Relaxed structures from a DFT study of N on S's site beside N on S's site in the same plane in free-standing monolayer 2H-WS2

They can include metastable forms and reference structures, such as a clean host or a free molecule. Learned potentials proposed many of the starting structures, and made any amorphous part.

A slab (N2S70W36, charge +2), relaxed in HSE06:
108
Lattice="18.9535 0 0 -9.4768 16.4142 0 0 0 19" pbc="T T F"
S 0.015 1.81 7.792
S -1.584 4.576 7.79
S 3.189 1.822 8.01
S 15.791 1.82 8.025
S 14.209 4.548 8.043
S 1.598 4.571 8.004
S -3.168 7.315 8.027
S 0.016 7.319 8.018
S -1.58 10.052 8.05
S -7.885 15.486 8.031
S -4.718 15.491 8.048
S 6.337 1.824 8.063
S 9.472 1.822 8.081
S 12.615 1.813 8.062
S 4.749 4.556 8.058
S 7.895 4.565 8.087
S 11.053 4.559 8.082
S 3.159 7.298 8.063
S 6.321 7.298 8.092
S 9.476 7.291 8.091
S 12.625 7.294 8.071
S -4.738 10.039 8.067
S 1.589 10.049 8.065
S 4.744 10.025 8.089
S 7.892 10.031 8.092
S 11.052 10.03 8.083
S -6.309 12.759 8.065
S -3.148 12.773 8.061
S 0.006 12.77 8.074
S 3.155 12.761 8.084
S 6.315 12.764 8.083
S 9.473 12.761 8.074
S -1.574 15.504 8.072
S 1.574 15.499 8.074
S 4.72 15.488 8.063
S 7.886 15.502 8.051
W 0.022 0.096 9.535
W 1.5 2.682 9.495
W -1.488 2.789 9.474
W -3.071 5.444 9.525
W -0.094 5.421 9.502
W 3.163 0.012 9.579
W 6.313 -0.001 9.623
W 15.784 0.013 9.598
W 4.743 2.728 9.605
W 7.895 2.738 9.641
W 11.057 2.736 9.636
W 14.222 2.719 9.596
W 3.154 5.458 9.601
W 6.305 5.468 9.642
W 9.477 5.467 9.648
W 12.66 5.456 9.622
W -1.567 8.202 9.581
W 1.576 8.221 9.608
W 4.726 8.194 9.644
W 11.06 8.206 9.643
W 14.211 8.202 9.609
W -6.313 10.944 9.632
W -0.005 10.938 9.624
W 3.162 10.935 9.643
W 9.477 10.947 9.644
W -3.154 10.953 9.621
W -7.897 13.675 9.611
W -4.729 13.679 9.621
W -1.576 13.679 9.631
W 1.578 13.683 9.639
W 4.738 13.678 9.638
W 7.894 13.704 9.626
W 0.001 16.411 9.638
W 3.157 16.412 9.629
W 7.902 8.207 9.653
W 6.315 10.946 9.65
N -0.028 1.85 10.454
N -1.57 4.523 10.455
S 3.088 1.835 11.116
S 15.888 1.878 11.097
S 1.492 4.506 11.087
S 14.296 4.543 11.129
S -3.126 7.247 11.12
S -0.023 7.229 11.115
S -7.916 15.553 11.12
S 7.92 15.577 11.132
S 6.302 1.821 11.187
S 9.476 1.821 11.198
S 12.651 1.823 11.18
S 4.708 4.537 11.182
S 7.888 4.558 11.205
S 11.077 4.556 11.194
S 3.124 7.269 11.18
S 6.31 7.29 11.205
S 9.486 7.289 11.209
S 12.658 7.287 11.184
S -4.724 10.023 11.178
S -1.584 10.013 11.169
S 1.569 10.022 11.19
S 4.735 10.021 11.207
S 7.897 10.038 11.21
S 11.064 10.036 11.2
S -6.314 12.78 11.181
S -3.157 12.769 11.188
S -0.002 12.76 11.191
S 3.155 12.766 11.199
S 6.324 12.785 11.198
S 9.485 12.791 11.185
S -4.753 15.509 11.168
S -1.587 15.503 11.191
S 1.582 15.506 11.199
S 4.745 15.516 11.183

A slab (N2S70W36, charge -1, net moment 1 μB), relaxed in r2SCAN+rVV10:
108
Lattice="19.0199 0 0 -9.5099 16.4717 0 0 0 19" pbc="T T F"
S 0.004 1.824 7.796
S -1.587 4.581 7.795
S 3.183 1.832 8.003
S 15.855 1.832 8.012
S 1.592 4.579 7.985
S 14.264 4.576 8.027
S -3.175 7.319 8.021
S 0.009 7.33 8.003
S -1.583 10.075 8.043
S -7.929 15.552 8.022
S -4.746 15.552 8.043
S 7.927 15.554 8.03
S 6.344 1.832 8.06
S 9.511 1.832 8.074
S 12.676 1.826 8.054
S 4.758 4.58 8.056
S 7.926 4.577 8.079
S 11.097 4.575 8.072
S 3.176 7.32 8.056
S 6.341 7.321 8.081
S 9.508 7.319 8.083
S 12.675 7.32 8.063
S -4.757 10.066 8.06
S 1.59 10.068 8.06
S 4.758 10.065 8.08
S 7.923 10.065 8.084
S 11.094 10.065 8.077
S -6.341 12.809 8.061
S -3.168 12.812 8.063
S 0.004 12.813 8.067
S 3.173 12.81 8.075
S 6.342 12.812 8.074
S 9.507 12.807 8.064
S -1.581 15.558 8.067
S 1.585 15.556 8.071
S 4.751 15.554 8.054
W -0.002 0.112 9.526
W 1.5 2.703 9.496
W -1.496 2.796 9.479
W -3.074 5.432 9.524
W -0.078 5.438 9.496
W 3.162 0.012 9.578
W 6.334 0.001 9.62
W 9.511 0.001 9.633
W 12.689 0.004 9.624
W 15.862 0.017 9.59
W 4.737 2.746 9.603
W 7.921 2.744 9.635
W 11.106 2.744 9.631
W 14.286 2.747 9.589
W 3.143 5.474 9.595
W 6.33 5.486 9.636
W 9.516 5.487 9.642
W 12.702 5.487 9.617
W -4.747 8.224 9.609
W -1.578 8.222 9.578
W 1.577 8.219 9.603
W 4.747 8.229 9.636
W 7.924 8.234 9.646
W 11.101 8.233 9.638
W -6.335 10.983 9.63
W -3.167 10.975 9.618
W -0.001 10.974 9.62
W 3.167 10.977 9.635
W 6.34 10.987 9.643
W 9.511 10.987 9.638
W -7.931 13.738 9.61
W -4.758 13.732 9.619
W -1.585 13.726 9.627
W 1.587 13.726 9.634
W 4.76 13.736 9.632
W 7.934 13.746 9.618
N -0.034 1.873 10.508
N -1.565 4.525 10.507
S 3.083 1.847 11.123
S 15.951 1.888 11.111
S 1.471 4.509 11.102
S 14.356 4.57 11.14
S -3.129 7.249 11.128
S -0.028 7.236 11.123
S -7.966 15.627 11.129
S 7.967 15.637 11.141
S 6.313 1.831 11.182
S 9.514 1.831 11.195
S 12.715 1.839 11.178
S 4.714 4.562 11.174
S 7.919 4.571 11.199
S 11.123 4.573 11.193
S 3.138 7.291 11.174
S 6.329 7.313 11.202
S 9.517 7.318 11.204
S 12.705 7.31 11.184
S -1.584 10.035 11.168
S 1.572 10.041 11.183
S -4.742 10.05 11.183
S 4.749 10.062 11.2
S 7.927 10.072 11.205
S 11.103 10.069 11.197
S -6.346 12.829 11.183
S -3.175 12.808 11.182
S -0.002 12.803 11.189
S 3.174 12.813 11.195
S 6.352 12.835 11.194
S 9.515 12.837 11.185
S -4.78 15.572 11.169
S -1.593 15.558 11.188
S 1.593 15.561 11.192
S 4.781 15.582 11.179

A slab (N2S70W36, charge -1, net moment 1 μB), relaxed in HSE06:
108
Lattice="18.9535 0 0 -9.4768 16.4142 0 0 0 19" pbc="T T F"
S 0.005 1.818 7.796
S -1.581 4.566 7.796
S 3.175 1.826 8.001
S 15.797 1.824 8.009
S 1.588 4.564 7.981
S 14.212 4.561 8.026
S -3.165 7.295 8.019
S 0.01 7.308 8.001
S -1.578 10.043 8.045
S -7.9 15.496 8.019
S -4.727 15.498 8.044
S 7.897 15.499 8.026
S 6.324 1.827 8.064
S 9.476 1.827 8.08
S 12.627 1.819 8.054
S 4.744 4.566 8.059
S 7.899 4.563 8.087
S 11.056 4.561 8.078
S 3.168 7.296 8.058
S 6.32 7.296 8.089
S 9.474 7.294 8.092
S 12.628 7.296 8.066
S -4.742 10.031 8.062
S 1.586 10.034 8.063
S 4.742 10.03 8.086
S 7.895 10.028 8.092
S 11.053 10.029 8.082
S -6.319 12.763 8.062
S -3.157 12.768 8.065
S 0.004 12.77 8.071
S 3.161 12.764 8.079
S 6.319 12.765 8.077
S 9.474 12.759 8.066
S -1.575 15.504 8.072
S 1.577 15.501 8.075
S 4.73 15.496 8.054
W -0.002 0.11 9.517
W 1.497 2.694 9.487
W -1.491 2.787 9.473
W -3.065 5.413 9.516
W -0.076 5.421 9.487
W 3.151 0.012 9.572
W 6.311 0.002 9.619
W 9.477 0.001 9.634
W 12.643 0.004 9.621
W 15.805 0.015 9.582
W 4.72 2.738 9.6
W 7.892 2.735 9.637
W 11.066 2.735 9.63
W 14.234 2.737 9.582
W 3.132 5.456 9.591
W 6.308 5.468 9.638
W 9.482 5.469 9.645
W 12.658 5.469 9.614
W -4.732 8.195 9.605
W -1.573 8.194 9.572
W 1.573 8.191 9.599
W 4.731 8.2 9.638
W 11.062 8.205 9.64
W -6.314 10.945 9.629
W -3.156 10.937 9.616
W -0.001 10.936 9.618
W 3.156 10.939 9.636
W 6.318 10.948 9.645
W 9.478 10.948 9.639
W -7.904 13.69 9.605
W -4.742 13.684 9.616
W -1.58 13.678 9.627
W 1.581 13.678 9.634
W 4.743 13.687 9.63
W 7.908 13.699 9.614
W 7.896 8.206 9.651
N -0.035 1.868 10.496
N -1.559 4.509 10.494
S 3.07 1.841 11.112
S 15.89 1.879 11.097
S 1.466 4.494 11.09
S 14.308 4.553 11.13
S -3.118 7.223 11.117
S -0.028 7.21 11.112
S -7.939 15.574 11.117
S 7.939 15.585 11.13
S 6.288 1.825 11.177
S 9.481 1.826 11.191
S 12.671 1.833 11.17
S 4.695 4.546 11.168
S 7.891 4.555 11.198
S 11.086 4.558 11.188
S 3.126 7.264 11.168
S 6.305 7.288 11.201
S 9.484 7.293 11.204
S 12.663 7.285 11.178
S -4.726 10.014 11.176
S -1.579 9.998 11.16
S 1.566 10.004 11.177
S 4.732 10.027 11.197
S 7.899 10.039 11.203
S 11.065 10.036 11.193
S -6.326 12.785 11.175
S -3.165 12.763 11.176
S -0.003 12.757 11.184
S 3.163 12.769 11.19
S 6.332 12.793 11.188
S 9.482 12.795 11.178
S -4.766 15.519 11.16
S -1.589 15.504 11.184
S 1.588 15.507 11.187
S 4.764 15.527 11.17

A slab (N2S70W36, charge -2), relaxed in r2SCAN+rVV10:
108
Lattice="19.0199 0 0 -9.5099 16.4717 0 0 0 19" pbc="T T F"
S -0.002 1.828 7.784
S -1.588 4.575 7.783
S 3.174 1.838 8.011
S 15.857 1.833 7.983
S 1.593 4.58 7.987
S 14.259 4.588 8.02
S -3.177 7.312 8.023
S 0.009 7.319 8.011
S 7.934 15.545 8.021
S -7.937 15.554 8.024
S 6.342 1.833 8.071
S 9.511 1.832 8.085
S 12.681 1.83 8.053
S 4.761 4.582 8.062
S 7.926 4.576 8.092
S 11.093 4.576 8.077
S 3.179 7.321 8.062
S 6.342 7.321 8.095
S 9.506 7.319 8.097
S 12.67 7.324 8.069
S -4.756 10.065 8.069
S -1.583 10.07 8.054
S 1.589 10.066 8.071
S 4.757 10.066 8.092
S 7.922 10.062 8.097
S 11.094 10.064 8.088
S -6.341 12.81 8.069
S -3.169 12.812 8.075
S 0.003 12.812 8.08
S 3.173 12.811 8.085
S 6.34 12.809 8.078
S 9.509 12.799 8.07
S -4.751 15.555 8.054
S -1.582 15.558 8.08
S 1.587 15.557 8.08
S 4.756 15.556 8.053
W -1.505 2.792 9.442
W -0.012 0.124 9.523
W 1.478 2.699 9.501
W -3.069 5.418 9.521
W -0.094 5.421 9.501
W 3.152 0.014 9.585
W 6.33 0.002 9.631
W 9.513 0.001 9.643
W 12.697 0.009 9.626
W 15.875 0.025 9.578
W 7.92 2.742 9.646
W 11.112 2.744 9.636
W 4.735 2.75 9.611
W 14.299 2.753 9.577
W 3.151 5.479 9.603
W 6.33 5.485 9.648
W 12.697 5.491 9.619
W -4.748 8.221 9.615
W -1.581 8.212 9.585
W 1.58 8.215 9.611
W 4.746 8.229 9.648
W 11.1 8.234 9.649
W -6.335 10.983 9.64
W -3.167 10.972 9.629
W -0.002 10.971 9.631
W 3.166 10.978 9.646
W 9.511 10.985 9.649
W -4.761 13.733 9.629
W -1.585 13.725 9.64
W 1.588 13.728 9.644
W 4.764 13.741 9.636
W 7.935 13.739 9.619
W 11.085 13.738 9.616
W 9.517 5.485 9.653
W 7.923 8.234 9.661
W 6.339 10.988 9.654
N -0.036 1.874 10.527
N -1.565 4.522 10.527
S 3.071 1.854 11.129
S 15.976 1.903 11.11
S 1.47 4.509 11.102
S 14.361 4.574 11.135
S -3.132 7.233 11.136
S -0.029 7.222 11.129
S -7.981 15.632 11.136
S 7.973 15.639 11.136
S 6.308 1.832 11.192
S 9.521 1.832 11.202
S 12.735 1.847 11.176
S 4.712 4.563 11.185
S 7.92 4.569 11.211
S 11.128 4.572 11.2
S 3.139 7.289 11.185
S 6.328 7.313 11.215
S 9.518 7.317 11.217
S 12.705 7.308 11.19
S -4.742 10.046 11.192
S -1.585 10.026 11.176
S 1.571 10.036 11.193
S 4.748 10.064 11.211
S 7.926 10.073 11.217
S 11.104 10.07 11.208
S -6.351 12.832 11.192
S -3.177 12.807 11.192
S -0.001 12.802 11.199
S 3.178 12.818 11.202
S 6.354 12.84 11.201
S 9.512 12.838 11.191
S -4.79 15.576 11.176
S -1.593 15.559 11.199
S 1.602 15.566 11.198
S 4.798 15.595 11.176

A slab (N2S70W36, charge -2), relaxed in HSE06:
108
Lattice="18.9535 0 0 -9.4768 16.4142 0 0 0 19" pbc="T T F"
S -0.003 1.823 7.794
S -1.582 4.558 7.794
S 3.161 1.832 8.014
S 15.803 1.828 7.986
S 1.585 4.563 7.992
S 14.21 4.572 8.022
S -3.167 7.285 8.026
S 0.008 7.293 8.015
S -7.91 15.501 8.026
S 7.906 15.491 8.023
S 6.319 1.827 8.071
S 9.478 1.826 8.084
S 12.636 1.824 8.053
S 4.743 4.567 8.063
S 7.898 4.561 8.092
S 11.055 4.561 8.078
S 3.168 7.296 8.063
S 6.319 7.296 8.094
S 9.473 7.294 8.096
S 12.625 7.299 8.07
S -4.741 10.029 8.069
S -1.579 10.034 8.056
S 1.583 10.03 8.071
S 4.74 10.031 8.091
S 7.894 10.028 8.096
S 11.054 10.029 8.088
S -6.321 12.765 8.069
S -3.158 12.767 8.075
S 0.003 12.767 8.08
S 3.161 12.766 8.085
S 6.318 12.765 8.078
S 9.475 12.755 8.07
S -4.735 15.501 8.055
S -1.577 15.504 8.08
S 1.581 15.503 8.08
S 4.74 15.503 8.054
W -1.501 2.781 9.445
W -0.014 0.122 9.522
W 1.475 2.689 9.501
W -3.061 5.399 9.52
W -0.093 5.403 9.503
W 3.141 0.014 9.582
W 6.308 0.002 9.626
W 9.479 0.002 9.638
W 12.652 0.009 9.621
W 15.819 0.024 9.575
W 4.718 2.742 9.607
W 7.892 2.734 9.641
W 11.072 2.736 9.631
W 14.248 2.744 9.575
W 3.141 5.461 9.599
W 6.308 5.467 9.643
W 9.483 5.467 9.648
W 12.652 5.473 9.615
W -1.577 8.184 9.582
W 1.575 8.186 9.607
W 4.73 8.201 9.643
W 11.06 8.206 9.644
W 14.22 8.191 9.612
W -6.314 10.945 9.635
W -3.157 10.934 9.624
W -0.003 10.932 9.626
W 3.155 10.939 9.641
W 6.317 10.95 9.648
W 9.478 10.946 9.644
W -4.745 13.684 9.624
W -1.581 13.678 9.635
W 1.582 13.68 9.638
W 4.747 13.692 9.631
W 7.908 13.69 9.615
W 11.045 13.69 9.612
W 7.895 8.206 9.655
N -0.036 1.867 10.524
N -1.56 4.507 10.524
S 3.061 1.847 11.122
S 15.917 1.895 11.104
S 1.469 4.495 11.096
S 14.308 4.559 11.129
S -3.123 7.209 11.129
S -0.028 7.2 11.123
S -7.954 15.577 11.128
S 7.944 15.582 11.129
S 6.286 1.827 11.183
S 9.487 1.827 11.192
S 12.689 1.841 11.167
S 4.697 4.549 11.176
S 7.892 4.554 11.201
S 11.088 4.557 11.191
S 3.129 7.265 11.176
S 6.306 7.288 11.205
S 9.484 7.291 11.206
S 12.659 7.283 11.182
S -4.727 10.01 11.182
S -1.58 9.992 11.167
S 1.566 10.002 11.183
S 4.731 10.029 11.201
S 7.898 10.038 11.206
S 11.064 10.035 11.198
S -6.33 12.786 11.182
S -3.166 12.762 11.183
S -0.002 12.757 11.189
S 3.166 12.773 11.192
S 6.331 12.795 11.191
S 9.479 12.792 11.182
S -4.772 15.521 11.167
S -1.588 15.505 11.189
S 1.596 15.512 11.188
S 4.78 15.54 11.167

A slab (N2S70W36, charge +1, net moment 1 μB), relaxed in rev-vdW-DF2:
108
Lattice="19.0394 0 0 -9.5197 16.4886 0 0 0 19" pbc="T T F"
S 0.012 1.819 7.778
S -1.591 4.597 7.778
S 3.2 1.831 7.991
S 6.362 1.833 8.046
S 12.675 1.824 8.043
S 15.861 1.829 8.005
S 1.6 4.588 7.98
S 4.766 4.581 8.044
S 14.273 4.574 8.022
S -3.181 7.343 8.009
S 3.177 7.332 8.045
S 0.012 7.352 7.992
S -4.762 10.083 8.045
S -1.585 10.097 8.027
S 1.595 10.089 8.046
S -6.342 12.819 8.045
S -3.166 12.829 8.044
S -7.924 15.559 8.009
S -4.741 15.564 8.027
S 4.744 15.562 8.043
S 7.924 15.57 8.022
S 9.516 1.833 8.063
S 7.932 4.586 8.069
S 11.102 4.58 8.063
S 6.349 7.33 8.071
S 9.517 7.326 8.072
S 12.685 7.328 8.051
S 4.764 10.073 8.069
S 7.929 10.075 8.072
S 11.102 10.074 8.063
S 0.005 12.829 8.053
S 3.172 12.821 8.063
S 6.344 12.821 8.062
S 9.515 12.818 8.052
S -1.58 15.575 8.052
S 1.582 15.57 8.056
W 0.011 0.095 9.525
W 1.514 2.701 9.496
W -1.501 2.798 9.48
W -3.087 5.458 9.525
W -0.077 5.456 9.497
W 3.176 0.009 9.576
W 6.343 -0.001 9.62
W 9.52 -0.001 9.635
W 12.692 0 9.626
W 15.863 0.014 9.592
W 4.757 2.743 9.603
W 11.109 2.748 9.634
W 14.29 2.738 9.592
W 7.929 2.75 9.638
W 3.152 5.483 9.598
W 6.334 5.493 9.64
W 9.522 5.493 9.646
W 12.714 5.485 9.619
W -4.757 8.241 9.607
W -1.578 8.242 9.576
W 1.58 8.245 9.603
W 4.751 8.235 9.64
W 11.111 8.242 9.64
W -6.343 10.994 9.629
W -3.17 10.995 9.617
W -0.003 10.989 9.62
W 3.173 10.988 9.638
W 6.345 10.996 9.646
W 9.52 10.997 9.64
W -7.934 13.744 9.607
W -4.756 13.743 9.617
W -1.585 13.742 9.627
W 1.586 13.742 9.635
W 4.761 13.743 9.634
W 7.933 13.764 9.619
W 7.933 8.244 9.651
N -0.027 1.865 10.468
N -1.572 4.54 10.469
S 3.102 1.843 11.131
S 15.956 1.884 11.112
S 1.486 4.522 11.108
S 14.36 4.569 11.148
S -3.137 7.276 11.134
S -0.026 7.261 11.131
S -7.959 15.63 11.133
S 7.963 15.648 11.148
S 6.327 1.829 11.199
S 9.52 1.831 11.212
S 12.713 1.834 11.194
S 4.723 4.562 11.191
S 7.925 4.579 11.218
S 11.128 4.578 11.209
S 3.139 7.304 11.191
S 6.337 7.323 11.22
S 9.527 7.325 11.222
S 12.718 7.321 11.197
S -4.747 10.068 11.193
S -1.588 10.057 11.182
S 1.575 10.062 11.2
S 4.755 10.07 11.218
S 7.934 10.084 11.222
S 11.114 10.081 11.212
S -6.347 12.839 11.194
S -3.174 12.824 11.198
S -0.003 12.818 11.204
S 3.172 12.825 11.212
S 6.355 12.845 11.209
S 9.526 12.85 11.197
S -4.777 15.581 11.181
S -1.594 15.573 11.204
S 1.59 15.575 11.211
S 4.772 15.589 11.194

A slab (N2S70W36), relaxed in rev-vdW-DF2:
108
Lattice="19.0394 0 0 -9.5197 16.4886 0 0 0 19" pbc="T T F"
S 0.012 1.823 7.783
S -1.588 4.595 7.782
S 3.199 1.831 7.985
S 6.357 1.834 8.045
S 12.677 1.824 8.041
S 15.863 1.83 8.014
S 1.597 4.586 7.971
S 4.766 4.585 8.045
S 14.276 4.575 8.018
S -3.178 7.338 8.006
S 3.18 7.331 8.044
S 12.687 7.327 8.047
S 0.012 7.352 7.984
S -4.763 10.081 8.042
S -1.584 10.095 8.023
S 1.594 10.084 8.044
S -6.344 12.82 8.042
S -3.169 12.827 8.043
S 0.004 12.829 8.05
S 9.515 12.82 8.048
S -7.927 15.563 8.007
S -4.742 15.566 8.024
S 4.744 15.563 8.041
S 7.927 15.573 8.02
S 9.517 1.835 8.06
S 7.934 4.584 8.067
S 11.104 4.58 8.061
S 6.348 7.329 8.069
S 9.517 7.327 8.071
S 4.764 10.075 8.067
S 7.931 10.074 8.071
S 11.103 10.074 8.061
S 3.174 12.821 8.06
S 6.346 12.823 8.061
S -1.58 15.574 8.05
S 1.581 15.57 8.055
W 0.007 0.103 9.523
W 1.52 2.709 9.49
W -1.495 2.802 9.497
W -3.081 5.45 9.521
W -0.067 5.459 9.489
W 3.175 0.009 9.572
W 6.344 0.001 9.617
W 9.519 0.001 9.632
W 12.693 0 9.623
W 15.864 0.009 9.591
W 4.747 2.746 9.6
W 7.929 2.748 9.635
W 11.11 2.747 9.631
W 14.287 2.742 9.591
W 3.142 5.478 9.593
W 6.337 5.493 9.637
W 9.523 5.495 9.644
W 12.716 5.49 9.616
W -4.753 8.239 9.603
W -1.578 8.242 9.571
W 1.578 8.235 9.599
W 4.753 8.238 9.637
W 7.932 8.243 9.648
W 11.112 8.242 9.636
W -6.342 10.994 9.625
W -3.17 10.99 9.613
W -0.001 10.99 9.616
W 3.171 10.989 9.635
W 6.347 10.996 9.644
W 9.52 10.999 9.636
W -7.935 13.749 9.604
W -4.76 13.745 9.613
W -1.586 13.741 9.624
W 1.587 13.739 9.632
W 4.761 13.744 9.631
W 7.94 13.764 9.616
N -0.031 1.871 10.482
N -1.569 4.535 10.481
S 3.097 1.845 11.13
S 15.946 1.878 11.11
S 1.475 4.517 11.11
S 14.366 4.571 11.149
S -3.133 7.271 11.129
S -0.027 7.257 11.129
S -7.962 15.635 11.13
S 7.967 15.652 11.149
S 6.322 1.83 11.194
S 9.52 1.833 11.209
S 12.713 1.835 11.192
S 4.72 4.565 11.184
S 7.927 4.577 11.214
S 11.131 4.579 11.205
S 3.14 7.301 11.184
S 6.335 7.322 11.218
S 9.528 7.327 11.218
S 12.72 7.32 11.193
S -4.747 10.065 11.19
S -1.585 10.053 11.177
S 1.573 10.056 11.194
S 4.754 10.072 11.214
S 7.936 10.083 11.218
S 11.115 10.081 11.207
S -6.35 12.84 11.19
S -3.177 12.822 11.191
S -0.004 12.817 11.2
S 3.174 12.824 11.208
S 6.358 12.847 11.205
S 9.526 12.852 11.194
S -4.779 15.585 11.178
S -1.595 15.573 11.2
S 1.588 15.574 11.205
S 4.772 15.588 11.192

A slab (N2S70W36, charge -1, net moment 1 μB), relaxed in rev-vdW-DF2:
108
Lattice="19.0394 0 0 -9.5197 16.4886 0 0 0 19" pbc="T T F"
S 0.005 1.826 7.78
S -1.589 4.588 7.779
S 3.189 1.834 7.988
S 6.353 1.834 8.048
S 12.685 1.828 8.038
S 15.869 1.833 7.992
S 1.596 4.586 7.969
S 4.765 4.586 8.044
S 14.274 4.582 8.01
S -3.18 7.33 8.004
S 0.01 7.342 7.987
S 3.18 7.33 8.044
S 12.685 7.329 8.049
S -4.762 10.078 8.046
S -1.585 10.089 8.029
S 1.592 10.081 8.048
S -6.347 12.822 8.047
S -7.935 15.566 8.006
S -4.748 15.568 8.029
S 4.752 15.568 8.039
S 7.933 15.567 8.012
S 9.519 1.834 8.063
S 7.934 4.583 8.07
S 11.104 4.581 8.06
S 6.348 7.329 8.073
S 9.516 7.327 8.075
S 4.763 10.076 8.071
S 7.93 10.074 8.076
S 11.103 10.075 8.066
S -3.171 12.826 8.05
S 0.004 12.828 8.056
S 3.175 12.823 8.064
S 6.346 12.823 8.061
S 9.517 12.817 8.05
S -1.582 15.574 8.056
S 1.585 15.571 8.059
W -0.003 0.109 9.52
W 1.505 2.707 9.492
W -1.501 2.798 9.473
W -3.081 5.439 9.518
W -0.077 5.446 9.492
W 3.166 0.011 9.575
W 6.341 0.001 9.62
W 9.521 0.001 9.635
W 12.701 0.004 9.622
W 15.877 0.016 9.583
W 4.743 2.748 9.602
W 7.928 2.746 9.637
W 11.116 2.747 9.631
W 14.299 2.75 9.582
W 3.146 5.481 9.594
W 6.336 5.492 9.639
W 9.525 5.493 9.646
W 12.713 5.493 9.615
W -4.752 8.234 9.607
W -1.581 8.233 9.574
W 1.578 8.23 9.602
W 4.751 8.238 9.639
W 11.112 8.242 9.64
W -6.342 10.995 9.63
W -3.17 10.987 9.618
W -0.002 10.987 9.621
W 3.17 10.989 9.638
W 6.346 10.998 9.647
W 9.521 10.998 9.641
W -4.763 13.746 9.618
W -1.587 13.74 9.629
W 1.588 13.741 9.636
W 4.764 13.75 9.632
W -7.939 13.752 9.608
W 7.941 13.759 9.616
W 7.931 8.243 9.652
N -0.034 1.874 10.507
N -1.569 4.531 10.506
S 3.086 1.849 11.132
S 15.966 1.89 11.116
S 1.474 4.515 11.109
S 14.369 4.575 11.147
S -0.029 7.245 11.132
S -3.134 7.257 11.136
S -7.975 15.642 11.137
S 7.973 15.653 11.148
S 6.318 1.832 11.196
S 9.525 1.834 11.209
S 12.73 1.842 11.188
S 4.717 4.566 11.187
S 7.927 4.576 11.215
S 11.135 4.578 11.206
S 3.139 7.298 11.187
S 6.334 7.321 11.219
S 9.527 7.326 11.221
S 12.72 7.318 11.196
S -1.586 10.045 11.18
S -4.747 10.06 11.195
S 1.572 10.051 11.196
S 4.753 10.073 11.216
S 7.935 10.084 11.221
S 11.115 10.081 11.211
S -6.354 12.843 11.195
S -3.179 12.821 11.195
S -0.003 12.816 11.203
S 3.177 12.828 11.209
S 6.359 12.85 11.207
S 9.524 12.852 11.197
S -4.787 15.589 11.18
S -1.595 15.574 11.203
S 1.596 15.578 11.206
S 4.787 15.599 11.189

A slab (N2S70W36, charge -2), relaxed in rev-vdW-DF2:
108
Lattice="19.0394 0 0 -9.5197 16.4886 0 0 0 19" pbc="T T F"
S -0.003 1.831 7.777
S -1.59 4.579 7.777
S 3.177 1.84 7.998
S 12.693 1.831 8.037
S 15.873 1.836 7.973
S 1.594 4.585 7.976
S 4.764 4.586 8.046
S 14.274 4.592 8.007
S -3.18 7.32 8.01
S 0.008 7.328 7.998
S 3.181 7.329 8.046
S -1.586 10.08 8.038
S -7.945 15.571 8.011
S -4.756 15.571 8.038
S 4.76 15.573 8.037
S 7.941 15.562 8.008
S 6.348 1.834 8.054
S 9.52 1.833 8.067
S 7.934 4.581 8.074
S 11.105 4.58 8.06
S 6.347 7.329 8.076
S 9.516 7.327 8.078
S 12.684 7.332 8.053
S -4.761 10.076 8.052
S 1.589 10.077 8.054
S 4.761 10.076 8.074
S 7.93 10.074 8.079
S 11.105 10.075 8.07
S -6.348 12.824 8.052
S -3.172 12.825 8.057
S 0.002 12.826 8.062
S 3.175 12.824 8.067
S 6.346 12.823 8.06
S 9.518 12.815 8.053
S -1.584 15.574 8.062
S 1.588 15.573 8.062
W -1.509 2.794 9.449
W -0.012 0.122 9.525
W 1.484 2.703 9.504
W -3.075 5.426 9.524
W -0.092 5.43 9.504
W 3.157 0.014 9.583
W 6.337 0.002 9.626
W 9.522 0.001 9.638
W 12.708 0.008 9.622
W 15.888 0.023 9.578
W 7.928 2.745 9.641
W 11.122 2.747 9.631
W 4.741 2.752 9.609
W 14.311 2.755 9.577
W 3.154 5.485 9.601
W 6.336 5.491 9.642
W 9.526 5.491 9.648
W 12.708 5.496 9.616
W -4.753 8.231 9.612
W -1.583 8.223 9.583
W 1.58 8.226 9.609
W 4.75 8.238 9.642
W 11.111 8.243 9.643
W -6.341 10.995 9.635
W -3.171 10.985 9.624
W -0.003 10.984 9.627
W 3.168 10.99 9.641
W 6.345 11 9.648
W 9.521 10.997 9.643
W -4.765 13.747 9.624
W -1.588 13.74 9.635
W 1.589 13.742 9.639
W -7.942 13.753 9.613
W 4.767 13.755 9.632
W 7.941 13.753 9.616
W 7.931 8.243 9.654
N -0.036 1.874 10.537
N -1.569 4.529 10.537
S 3.078 1.855 11.141
S 15.988 1.903 11.123
S 1.476 4.517 11.115
S 14.371 4.579 11.147
S -3.137 7.245 11.147
S -0.028 7.234 11.141
S -7.988 15.646 11.147
S 7.978 15.652 11.148
S 6.316 1.834 11.201
S 9.529 1.834 11.21
S 12.744 1.848 11.186
S 4.719 4.569 11.194
S 7.928 4.575 11.218
S 11.137 4.577 11.209
S 3.143 7.299 11.194
S 6.334 7.321 11.222
S 9.527 7.325 11.223
S 12.717 7.317 11.199
S -1.587 10.039 11.185
S 1.573 10.049 11.201
S -4.748 10.058 11.2
S 4.752 10.074 11.218
S 7.933 10.084 11.223
S 11.114 10.081 11.215
S -6.357 12.844 11.2
S -3.18 12.821 11.201
S -0.002 12.816 11.207
S 3.18 12.831 11.21
S 6.359 12.853 11.209
S 9.522 12.85 11.199
S -4.793 15.591 11.186
S -1.595 15.575 11.207
S 1.602 15.582 11.206
S 4.799 15.609 11.187
